Relaxed surfaces of AgPb4V3O12 (P-3)

Miller indices refer to the conventional cell with roughly a = 10.2 Å, c = 7.4 Å. A slab's termination, or an adsorbate's site, needn't be the most stable one. Unless it was free, the lattice is the bulk crystal's, which may come from another functional.

A (0001) slab (4 Ag, 48 O, 16 Pb and 12 V atoms), relaxed in r2SCAN:
80
Lattice="10.0855 0 0 -5.0427 8.7343 0 0 0 29.0494" pbc="T T F"
O 0.9 2.616 7.777
O -3.227 6.647 7.777
O 2.327 8.206 7.777
Ag 0 5.823 8.009
O -1.701 4.376 8.542
O 2.104 5.073 8.542
O -0.402 8.02 8.542
V 1.806 3.377 8.932
V -3.021 5.482 8.932
V 1.215 8.61 8.932
Pb -1.227 2.285 9.113
Pb 3.678 6.529 9.113
Pb -2.451 8.654 9.113
O 6.309 1.572 9.201
O 3.25 2.485 9.201
O 5.57 4.678 9.201
O 0.785 3.32 10.34
O -2.56 6.395 10.34
O 1.775 7.754 10.34
Pb 5.043 2.911 10.594
Pb 0 5.823 11.129
O 3.339 0.609 11.338
O 7.889 2.587 11.338
O 3.901 5.538 11.338
V 3.903 0.079 12.833
Pb 1.227 2.247 12.785
V 8.066 3.341 12.833
O -0.539 4.212 12.827
V 3.159 5.315 12.833
O 1.664 6.162 12.827
Pb -3.711 6.548 12.785
O -1.126 7.095 12.827
Pb 2.484 8.673 12.785
O 5.473 0.762 13.102
O 2.966 3.613 13.102
O 6.689 4.359 13.102
O 2.727 0.62 13.967
O 8.185 2.052 13.967
O 4.216 6.063 13.967
Ag 5.043 2.911 14.352
Ag 0 5.823 14.697
O 0.827 2.672 15.082
O -3.143 6.682 15.082
O 2.316 8.115 15.082
O -1.646 4.375 15.947
O 2.077 5.121 15.947
O -0.431 7.972 15.947
O 6.168 1.639 16.222
O 3.378 2.572 16.222
V 1.883 3.42 16.216
O 5.581 4.522 16.222
V -3.023 5.393 16.216
V 1.14 8.656 16.216
Pb 2.559 0.061 16.264
Pb 8.753 2.186 16.264
Pb 3.816 6.488 16.264
O 1.142 3.196 17.712
O -2.846 6.148 17.712
O 1.704 8.125 17.712
Pb 5.043 2.911 17.92
Pb 0 5.823 18.455
O 3.268 0.98 18.709
O 7.603 2.34 18.709
O 4.258 5.414 18.709
O -0.527 4.057 19.848
O 1.793 6.249 19.848
O -1.266 7.162 19.848
Pb 7.494 0.08 19.936
Pb 1.365 2.205 19.936
Pb 6.27 6.45 19.936
V 3.828 0.125 20.118
V 8.063 3.253 20.118
V 3.237 5.357 20.118
O 5.445 0.714 20.507
O 2.939 3.661 20.507
O 6.744 4.358 20.507
Ag 5.043 2.911 21.04
O 2.716 0.528 21.273
O 8.27 2.088 21.273
O 4.143 6.118 21.273

A (0001) slab (4 Ag, 48 O, 16 Pb and 12 V atoms), relaxed in r2SCAN:
80
Lattice="10.0855 0 0 -5.0427 8.7343 0 0 0 28.8527" pbc="T T F"
Pb 0 5.823 7.45
O 3.313 0.841 7.707
O 7.701 2.448 7.707
O 4.114 5.445 7.707
O -0.568 4.207 8.858
O 1.683 6.139 8.858
O -1.115 7.122 8.858
V 3.883 0.141 9.06
Pb 7.518 0.106 9.128
Pb 1.376 2.171 9.128
V 8.022 3.292 9.06
V 3.223 5.302 9.06
Pb 6.235 6.458 9.128
O 5.44 0.777 9.484
O 2.995 3.635 9.484
O 6.693 4.323 9.484
O 2.662 0.565 10.247
O 8.265 2.022 10.247
O 4.202 6.146 10.247
Ag 5.043 2.911 10.673
Ag 0 5.823 10.831
O 0.857 2.642 11.357
O -3.183 6.671 11.357
O 2.326 8.156 11.357
O -1.578 4.387 12.15
O 2.032 5.174 12.15
O -0.454 7.908 12.15
Pb 2.542 0.008 12.519
Pb 8.807 2.197 12.519
V 1.861 3.48 12.496
V -2.96 5.383 12.496
Pb 3.779 6.529 12.519
V 1.099 8.606 12.496
O 6.111 1.577 12.605
O 3.353 2.653 12.605
O 5.664 4.504 12.605
O 1.029 3.358 13.956
O -2.649 6.164 13.956
O 1.62 7.946 13.956
Pb 5.043 2.911 14.288
Pb 0 5.823 14.565
O 3.423 0.788 14.897
O 7.692 2.57 14.897
O 4.014 5.376 14.897
O -0.621 4.231 16.248
O 1.69 6.081 16.248
O -1.068 7.157 16.248
Pb 1.264 2.206 16.334
Pb -3.764 6.537 16.334
Pb 2.501 8.726 16.334
V 3.944 0.128 16.357
V 8.002 3.351 16.357
V 3.182 5.255 16.357
O 5.497 0.827 16.703
O 3.01 3.56 16.703
O 6.621 4.347 16.703
O 2.716 0.579 17.496
O 8.226 2.063 17.496
O 4.186 6.092 17.496
Ag 5.043 2.911 18.022
Ag 0 5.823 18.179
O 0.841 2.588 18.606
O -3.222 6.712 18.606
O 2.381 8.169 18.606
O -1.65 4.411 19.369
O 2.047 5.099 19.369
O -0.397 7.958 19.369
Pb -1.192 2.277 19.725
Pb 3.667 6.564 19.725
Pb -2.475 8.628 19.725
V 1.819 3.433 19.793
V -2.98 5.442 19.793
V 1.16 8.594 19.793
O 6.158 1.612 19.995
O 3.36 2.595 19.995
O 5.61 4.527 19.995
O 0.928 3.289 21.146
O -2.658 6.286 21.146
O 1.73 7.894 21.146
Pb 5.043 2.911 21.403

A (2-1-11) slab (6 Ag, 72 O, 24 Pb and 18 V atoms), relaxed in r2SCAN:
120
Lattice="12.4356 0 0 0.1665 12.4345 0 0 0 26.9587" pbc="T T F"
O 10.479 2.251 7.466
Ag 12.35 3.169 7.535
Pb 5.353 8.334 7.481
Pb 8.692 4.991 7.642
O 1.912 3.697 7.696
O 3.576 9.548 7.771
O 0.838 10.002 8.039
O 5.978 4.471 8.133
O 10.501 6.108 8.358
O 3.971 2.028 8.623
Pb 0.366 0.347 8.717
V 2.275 9.951 8.816
V 9.804 2.077 9.021
V 2.639 2.953 9.042
O 8.687 0.848 9.082
O 7.514 6.406 9.051
O 4.699 6.802 9.091
O 6.482 9.353 9.085
O 5.934 12.14 9.11
Pb 6.153 1.968 9.323
V 5.974 5.605 9.326
O 8.944 3.564 9.364
Pb 2.223 6.365 9.425
O 2.316 11.587 9.527
O 1.509 1.882 9.916
V 11.176 5.905 9.91
O 11.96 4.365 9.991
V 6.172 10.786 10.04
O 3.085 4.192 10.128
O 2.212 8.782 10.103
O 11.04 1.538 10.183
O 12.361 7.083 10.219
Pb 8.479 8.217 10.315
O 5.943 4.787 10.844
O 9.915 6.106 11.064
O 4.791 10.597 11.094
O 7.511 10.945 11.078
Ag 4.295 8.282 11.442
Pb 0.2 9.247 11.398
Pb 3.343 12.31 11.441
Ag 8.314 4.167 11.523
Pb 9.508 12.329 11.473
O 5.281 1.645 11.552
Pb 12.404 2.944 11.602
O 2.771 6.418 11.698
O 6.804 7.789 11.737
O 8.013 1.661 11.975
Pb 4.312 4.333 12.326
O 9.882 8.644 12.458
O 1.97 10.599 12.482
V 6.492 1.715 12.775
O 0.537 5.147 12.84
V 1.631 6.417 13.01
O 10.407 3.768 13.059
O 0.722 7.88 13.11
V 6.804 6.891 13.221
O 8.055 5.705 13.317
O 10.504 1.014 13.372
Pb 10.412 6.196 13.427
O 5.308 6.118 13.487
Pb 6.447 10.438 13.532
O 11.55 10.516 13.472
O 6.188 3.185 13.586
O 8.803 10.929 13.641
V 10.055 9.743 13.738
O 3.701 8.754 13.849
O 6.285 0.432 13.9
V 2.791 10.217 13.948
O 3.886 11.487 14.119
V 10.2 2.484 14.184
O 2.453 6.035 14.477
O 6.976 7.99 14.5
Pb 12.546 12.301 14.633
O 8.678 2.539 14.984
O 10.054 8.845 15.222
O 1.651 10.216 15.261
Ag 8.377 0.033 15.436
Pb 4.288 1.255 15.357
O 11.411 2.555 15.407
Pb 1.079 4.324 15.518
Pb 7.351 4.305 15.486
Ag 0.128 8.352 15.517
Pb 4.223 7.387 15.561
O 9.347 5.689 15.88
O 12.067 6.037 15.865
O 6.943 10.529 15.895
O 10.915 11.847 16.115
Pb 8.38 8.417 16.644
O 4.497 9.551 16.74
O 1.171 0.007 16.831
O 5.651 2.661 16.776
V 10.686 5.849 16.919
O 2.21 7.852 16.856
O 2.748 2.318 17.043
V 5.682 10.729 17.049
O 4.899 12.269 16.968
O 2.106 5.047 17.431
Pb 2.2 10.269 17.533
O 7.748 0.635 17.594
Pb 10.539 2.232 17.636
V 10.884 11.029 17.633
O 10.925 4.494 17.849
V 1.617 1.247 17.917
V 6.888 2.122 17.938
O 8.005 3.352 17.876
O 10.376 7.281 17.874
O 12.159 9.832 17.868
O 9.345 10.228 17.908
V 2.148 6.683 18.143
Pb 3.89 3.853 18.242
O 0.285 2.171 18.336
O 6.358 10.526 18.601
O 10.881 12.163 18.825
O 3.584 6.632 18.92
O 0.847 7.086 19.188
O 2.344 0.502 19.263
Pb 8.166 11.644 19.316
Ag 4.342 1.031 19.423
O 6.213 1.949 19.492
Pb 11.506 8.3 19.478

A (11-20) slab (6 Ag, 72 O, 24 Pb and 18 V atoms), relaxed in r2SCAN with the first 50 atoms held:
120
Lattice="7.2752 0 0 0 17.4685 0 0 0 29.6882" pbc="T T F"
O 6.696 11.402 11.482
O 5.459 4.513 11.71
O 1.375 0.816 11.874
Ag 0.03 2.911 12.323
Pb 3.766 2.911 12.323
Pb 3.509 14.557 12.323
Ag 7.245 14.557 12.323
O 5.9 16.652 12.771
O 1.816 12.956 12.936
O 0.58 6.067 13.163
V 1.724 0.133 13.429
O 3.191 5.382 13.355
O 1.816 15.889 13.403
Pb 5.569 6.506 13.565
Pb 5.569 10.925 13.631
O 3.191 0.782 13.946
O 5.9 13.121 13.913
O 5.459 2.642 14.016
V 1.724 5.259 14.176
O 0.58 10.796 14.212
O 1.375 3.571 14.361
V 1.724 12.077 14.406
O 0.58 0.606 14.635
O 3.191 11.305 14.71
Pb 5.569 0.038 14.814
Pb 1.706 8.696 14.874
O 4.085 14.898 14.978
O 6.696 8.129 15.053
O 5.9 5.164 15.327
V 5.551 14.126 15.282
V 5.551 3.475 15.512
O 6.696 15.407 15.476
O 1.816 6.093 15.672
O 4.085 7.952 15.743
O 1.375 13.082 15.775
Pb 1.706 2.228 16.123
Pb 1.706 15.278 16.057
O 4.085 3.353 16.333
V 5.551 8.601 16.259
O 5.459 10.314 16.285
O 6.696 2.667 16.525
O 5.459 13.247 16.752
O 1.375 9.551 16.917
Pb 3.509 5.823 17.365
Ag 7.245 5.823 17.365
Ag 0.03 11.646 17.365
Pb 3.766 11.646 17.365
O 5.9 7.918 17.814
O 1.816 4.221 17.978
O 0.58 14.801 18.206
O 1.379 9.557 7.129
Pb 3.466 6.017 7.574
O 6.326 8.196 7.838
Ag 0.2 11.368 7.856
O 2.332 4.161 7.96
O 0.64 14.565 8.107
V 0.722 8.487 8.193
O 1.698 7.044 8.407
O 3.358 14.202 8.511
Pb 5.731 15.161 8.506
Pb 5.623 2.093 8.818
O 5.904 4.301 8.942
O 0.65 2.108 9.04
O 5.498 11.271 9.027
V 1.853 13.985 9.164
V 1.895 3.265 9.335
O 1.549 12.293 9.51
O 3.253 2.346 9.804
O 4.067 6.141 9.797
Pb 5.569 8.892 9.806
O 0.603 9.197 9.804
Pb 1.794 17.353 9.837
O 6.659 16.805 9.976
V 5.554 5.361 10.223
O 5.863 13.876 10.32
O 6.661 6.647 10.447
V 5.523 12.18 10.476
O 1.493 4.286 10.68
O 1.8 14.922 10.65
O 4.07 16.765 10.758
Pb 1.675 6.535 10.953
O 5.574 1.6 11.156
Pb 1.715 10.965 11.223
V 5.577 17.323 11.214
O 4.096 11.996 11.362
O 3.179 14.207 18.327
O 1.701 7.134 18.533
V 1.698 8.879 18.474
Pb 5.56 15.238 18.465
Pb 5.6 2.199 18.735
O 3.205 9.438 18.93
O 5.782 4.448 19.008
O 5.475 11.281 19.038
O 0.614 2.087 19.241
V 1.752 14.023 19.212
O 1.412 12.326 19.368
V 1.721 3.374 19.465
O 0.616 9.398 19.712
O 3.208 2.593 19.891
O 4.022 6.388 19.885
Pb 5.481 8.849 19.851
O 6.672 17.006 19.884
Pb 1.706 17.311 19.882
O 5.726 13.91 20.178
V 5.381 5.469 20.353
V 5.422 12.218 20.524
O 6.625 6.627 20.648
O 1.371 4.434 20.746
O 1.777 14.932 20.661
Pb 1.652 6.642 20.87
Pb 1.544 11.042 21.182
O 3.917 12.001 21.178
O 5.578 1.69 21.281
V 6.553 0.247 21.495
O 6.635 11.638 21.581
O 4.943 4.574 21.728
O 0.949 0.539 21.85
Ag 7.075 14.835 21.832
Pb 3.809 2.717 22.114
O 5.896 16.646 22.559

A (10-10) slab (4 Ag, 48 O, 16 Pb and 12 V atoms), relaxed in r2SCAN with the first 38 atoms held:
80
Lattice="7.2752 0 0 0 10.0855 0 0 0 31.5467" pbc="T T F"
Pb 5.569 8.843 11.724
Pb 1.706 1.308 11.762
O 6.696 1.89 11.891
O 1.816 3.962 12.373
O 5.9 4.594 13.136
O 4.085 6.666 13.171
O 6.696 7.355 13.347
V 5.551 6.149 13.82
Pb 1.706 7.534 13.915
Pb 5.569 2.551 13.991
V 1.724 3.936 14.085
O 0.58 2.73 14.558
O 3.191 3.42 14.735
O 1.375 5.491 14.769
O 5.459 6.123 15.532
O 0.58 8.196 16.014
Pb 5.569 8.777 16.143
Pb 1.706 1.243 16.181
O 3.191 7.698 16.523
O 6.696 0.841 16.62
O 5.459 3.349 16.594
Ag 0.03 5.043 16.864
Pb 3.766 5.043 16.864
O 4.085 1.033 17.305
V 1.724 8.002 17.295
V 5.551 1.853 17.428
O 1.375 3.004 17.523
O 1.816 9.472 18.174
O 1.375 6.633 18.3
O 5.9 8.495 18.339
O 5.459 5.656 18.465
O 5.9 2.039 19.116
V 1.724 3.19 19.212
O 3.191 4.01 19.334
V 5.551 7.126 19.344
Pb 3.509 0 19.775
Ag 7.245 0 19.775
O 1.816 1.693 20.045
O 0.62 3.051 7.261
Pb 5.739 3.88 7.493
Pb 1.836 6.041 7.547
O 3.319 2.511 7.733
O 6.746 5.942 7.851
O 5.542 8.579 7.962
V 1.838 2.891 8.439
O 4.1 6.225 8.419
Pb 3.701 10.074 8.35
Ag 0.056 10.003 8.539
V 5.584 7.001 8.629
O 1.46 7.98 8.686
O 1.955 4.447 9.232
O 1.473 1.548 9.509
O 5.41 0.842 9.568
O 5.957 3.64 9.713
O 5.877 7.092 10.331
V 1.749 8.218 10.381
O 3.222 9.121 10.458
V 5.568 2.212 10.621
Ag 0.014 5.117 11.144
O 0.565 9.233 11.132
Pb 3.559 5.042 11.2
O 1.845 6.739 11.2
O 4.096 2.467 11.379
O 0.578 4.174 19.989
O 4.042 7.418 19.996
Pb 1.712 6.458 20.612
Pb 5.577 3.718 20.651
O 6.637 6.916 20.67
O 1.745 8.917 20.886
O 5.875 9.656 21.541
O 4.1 1.752 21.761
O 6.764 2.312 22.105
V 5.553 1.067 22.453
Pb 1.83 2.432 22.5
V 1.858 8.96 22.672
Pb 5.75 7.794 22.787
O 3.417 8.516 23.013
O 1.474 0.452 23.223
O 0.774 7.771 23.205
O 5.416 0.698 24.007
